Relaxed structures: Fm-3m KI(100) on Fd-3m Ge(111)

3 cells of KI(100) on 5 of Ge(111), with [001] along [1-21]; the film is strained by −1.2% and −4.9% in the plane and +0.6% along its normal. The learned potential PET-MAD placed the film on the substrate, for up to three pairs of terminations. DFT then relaxed up to 6 Å on each side of the interface, with the rest of the substrate held and the rest of the film rigid, and the same atoms of each slab alone.

The interface (70 Ge, 5 H, 18 I and 18 K atoms), relaxed in r2SCAN+rVV10:
111
Lattice="0 6.9296 0 -10.002 -3.4648 0 0 0 57.6" pbc="T T F"
H -7.991 -2.309 7.288
H -9.992 1.156 7.288
H -5.991 1.156 7.288
H -1.99 1.156 7.288
H -3.99 4.621 7.288
Ge -7.993 -2.308 8.83
Ge -9.993 1.157 8.83
Ge -5.992 1.157 8.83
Ge -1.992 1.157 8.83
Ge -3.992 4.622 8.83
Ge -9.994 -1.153 9.609
Ge -5.993 -1.153 9.609
Ge -7.994 2.312 9.609
Ge -3.993 2.312 9.609
Ge -1.992 5.776 9.609
Ge -9.995 -1.154 12.054
Ge -5.994 -1.154 12.054
Ge -7.994 2.31 12.054
Ge -3.993 2.311 12.054
Ge -1.993 5.775 12.054
Ge -7.995 0 12.876
Ge -3.994 0 12.876
Ge -9.995 3.465 12.876
Ge -5.994 3.465 12.876
Ge -1.993 3.465 12.876
Ge -8.002 0 15.325
Ge -4.001 0 15.325
Ge 0 0 15.325
Ge -6.001 3.465 15.325
Ge -2 3.465 15.325
Ge -8.002 -2.31 16.142
Ge -6.001 1.155 16.142
Ge -2 1.155 16.142
Ge -4.001 4.62 16.142
Ge 0 4.62 16.142
Ge -8.002 -2.31 18.592
Ge -6.001 1.155 18.592
Ge -2 1.155 18.592
Ge -4.001 4.62 18.592
Ge 0 4.62 18.592
Ge -6.001 -1.155 19.408
Ge -8.002 2.31 19.408
Ge -4.001 2.31 19.408
Ge 0 2.31 19.408
Ge -2 5.775 19.408
Ge -6.001 -1.155 21.858
Ge -8.002 2.31 21.858
Ge -4.001 2.31 21.858
Ge 0 2.31 21.858
Ge -2 5.775 21.858
Ge -8.002 0 22.675
Ge -4.001 0 22.675
Ge 0 0 22.675
Ge -6.001 3.465 22.675
Ge -2 3.465 22.675
Ge -7.991 0.007 25.14
Ge -4.01 0.005 25.14
Ge -9.998 3.465 25.119
Ge -6 3.462 25.133
Ge -2.003 3.464 25.12
Ge -8.002 -2.307 25.931
Ge -1.987 1.156 25.937
Ge -3.995 4.622 25.932
Ge -0.009 4.622 25.937
Ge -5.998 1.155 25.985
Ge -7.911 -2.415 28.402
Ge -9.869 1.253 28.419
Ge -2.127 1.251 28.42
Ge -4.086 4.513 28.402
Ge -5.998 1.247 28.456
Ge -9.949 -1.152 28.901
Ge -2.043 5.776 28.901
Ge -5.995 -1.108 29.128
Ge -7.944 2.319 29.534
Ge -4.047 2.318 29.535
I -9.448 -0.903 31.875
I -2.551 6.026 31.876
K -6.001 -0.328 32.369
K -9.246 2.603 32.522
K -2.753 2.602 32.527
I -6 3.141 32.965
K -9.311 -0.886 35.97
K -2.707 -0.887 35.965
I -6.009 -0.651 36.067
I -9.384 2.583 36.052
I -2.633 2.582 36.056
K -6.009 2.79 36.224
I -9.344 -0.826 39.593
K -6.01 -0.826 39.593
I -2.676 -0.826 39.593
K -9.344 2.639 39.593
I -6.01 2.639 39.593
K -2.676 2.639 39.593
K -9.344 -0.826 43.119
I -6.01 -0.826 43.119
K -2.676 -0.826 43.119
I -9.344 2.639 43.119
K -6.01 2.639 43.119
I -2.676 2.639 43.119
I -9.335 -0.818 46.619
K -6.004 -0.819 46.647
I -2.667 -0.818 46.619
K -9.338 2.646 46.647
I -6.001 2.647 46.619
K -2.67 2.646 46.647
K -9.341 -0.82 50.114
K -2.673 -0.82 50.114
K -6.007 2.645 50.114
I -6.007 -0.817 50.173
I -9.341 2.648 50.173
I -2.673 2.648 50.173

The strained slab of Fm-3m KI(100) alone (18 I and 18 K atoms), relaxed in r2SCAN+rVV10:
36
Lattice="0 6.9296 0 -10.002 -3.4648 0 0 0 30.72" pbc="T T F"
I -9.353 -0.831 6.543
I -2.685 -0.831 6.543
I -6.019 2.634 6.543
K -6.019 -0.834 6.612
K -9.353 2.631 6.612
K -2.685 2.631 6.612
K -9.354 -0.839 10.07
I -6.02 -0.837 10.101
K -2.686 -0.839 10.07
I -9.354 2.628 10.101
K -6.019 2.625 10.07
I -2.686 2.628 10.101
I -9.355 -0.843 13.596
K -6.021 -0.843 13.596
I -2.687 -0.843 13.596
K -9.355 2.622 13.596
I -6.021 2.622 13.596
K -2.687 2.622 13.596
K -9.355 -0.843 17.122
I -6.021 -0.843 17.122
K -2.687 -0.843 17.122
I -9.355 2.622 17.122
K -6.021 2.622 17.122
I -2.687 2.622 17.122
I -9.347 -0.835 20.623
I -2.679 -0.835 20.623
I -6.013 2.63 20.623
K -6.015 -0.836 20.65
K -9.349 2.629 20.65
K -2.681 2.629 20.65
K -9.353 -0.837 24.118
K -2.685 -0.837 24.118
K -6.019 2.628 24.118
I -6.019 -0.834 24.177
I -9.353 2.631 24.177
I -2.685 2.631 24.177
